Relaxed structures: Zn0.4375Cd0.5625Se/Cd0.6875Mg0.3125Se on Zn0.625Cd0.375Se(001)

Each layer is strained to the substrate's lattice, and an alloy is one quasirandom cell.

Bulk Cd0.6875Mg0.3125Se, strained in its (001) plane (11 Cd, 5 Mg and 16 Se atoms), relaxed in r2SCAN+rVV10:
32
Lattice="8.235 0 0 0 8.235 0 0 0 12.7737" pbc="T T T"
Cd 4.123 4.146 0.733
Mg 4.117 8.232 0.746
Cd 0.001 4.128 0.762
Cd 8.231 8.217 0.778
Se 2.118 8.23 2.336
Se 6.112 8.229 2.339
Se 2.069 4.116 2.374
Se 6.172 4.12 2.379
Cd 2.077 2.043 3.992
Cd 6.153 2.044 3.989
Cd 2.078 6.184 3.995
Cd 6.155 6.186 3.992
Se 8.231 2.057 5.599
Se 8.23 6.175 5.595
Se 4.117 2.108 5.659
Se 4.12 6.116 5.653
Mg 4.12 4.116 7.236
Cd 8.208 4.118 7.241
Cd 4.136 8.227 7.214
Cd 8.221 8.232 7.224
Se 6.11 4.116 8.847
Se 2.104 4.174 8.794
Se 2.061 8.185 8.828
Se 6.178 0.001 8.88
Cd 2.084 2.071 10.378
Mg 6.176 2.063 10.375
Mg 2.062 6.173 10.382
Mg 6.17 6.173 10.378
Se 8.195 2.056 11.924
Se 0 6.172 11.877
Se 4.115 6.242 11.911
Se 4.183 2.015 11.967

A superlattice of the two layers (32 Cd, 6 Mg, 48 Se and 10 Zn atoms), relaxed in r2SCAN:
96
Lattice="8.235 0 0 0 8.235 0 0 0 37.2117" pbc="T T T"
Zn 0.027 0.025 0.666
Cd 4.084 0.021 0.693
Zn 0.024 4.092 0.692
Cd 4.079 4.092 0.732
Se 6.289 -0.001 2.096
Se 6.296 4.117 2.14
Se 1.938 0.096 2.198
Se 1.922 4.01 2.245
Zn 1.979 2.029 3.699
Cd 6.226 2.037 3.742
Cd 1.998 6.191 3.726
Cd 6.245 6.198 3.738
Se 3.978 2.053 5.114
Se 0.117 1.934 5.287
Se 4.117 6.172 5.269
Se 0.006 6.29 5.435
Zn 0.032 0.039 6.847
Cd 4.059 0.048 6.832
Cd 0.032 4.065 6.806
Cd 4.05 4.059 6.824
Se 6.281 0.123 8.264
Se 1.928 0.002 8.397
Se 6.174 4.002 8.367
Se 2.023 4.118 8.499
Zn 1.985 2.034 9.794
Zn 6.251 2.034 9.789
Zn 1.979 6.202 9.799
Cd 6.25 6.208 9.793
Se 4.117 2.023 11.01
Se 3.998 6.194 11.144
Se 0.002 2.055 11.269
Se 0.117 6.179 11.396
Zn 0.034 0.038 12.707
Cd 4.062 0.043 12.713
Zn 0.033 4.078 12.712
Cd 4.059 4.059 12.657
Se 6.276 0.008 14.104
Se 6.258 4.11 14.094
Se 1.94 0.123 14.249
Se 1.957 3.984 14.242
Cd 6.192 2.061 15.736
Cd 2.037 6.171 15.704
Cd 6.209 6.176 15.708
Zn 2.023 2.051 15.753
Se 4.003 2.005 17.205
Se 0.097 2.054 17.253
Se 4.123 6.241 17.302
Se 0.003 6.181 17.353
Mg 4.095 0.032 18.836
Cd 4.1 4.097 18.816
Cd 0.017 0.034 18.94
Cd 0.023 4.089 18.909
Se 6.09 0.027 20.423
Se 2.146 0.009 20.471
Se 2.09 4.108 20.509
Se 6.153 4.093 20.46
Cd 6.156 6.187 22.044
Cd 2.091 2.048 22.126
Cd 6.153 2.05 22.104
Cd 2.091 6.186 22.102
Se 8.232 2.061 23.705
Se 4.145 6.118 23.737
Se 8.22 6.182 23.668
Se 4.13 2.111 23.776
Mg 4.138 4.128 25.314
Cd 8.218 4.134 25.326
Cd 4.145 8.219 25.303
Cd 8.222 8.227 25.314
Se 6.113 4.123 26.918
Se 2.125 4.181 26.862
Se 2.07 8.177 26.907
Se 6.179 0.001 26.964
Cd 2.103 2.073 28.44
Mg 6.161 2.073 28.43
Mg 6.155 6.169 28.44
Mg 2.089 6.167 28.45
Se 8.19 2.064 29.944
Se 0.002 6.17 29.888
Se 4.193 2.009 30.045
Se 4.125 6.24 29.985
Cd 8.232 4.137 31.544
Cd 8.229 8.215 31.545
Cd 4.139 4.144 31.582
Mg 4.133 8.222 31.593
Se 2.092 8.222 33.117
Se 2.044 4.126 33.166
Se 6.211 4.143 33.205
Se 6.152 8.209 33.152
Cd 2 2.041 34.753
Cd 6.245 2.043 34.771
Cd 2.005 6.188 34.786
Cd 6.254 6.192 34.846
Se 4.115 2.067 36.285
Se 4.104 6.164 36.341
Se 0.014 2.061 36.492
Se 0.04 6.175 36.551
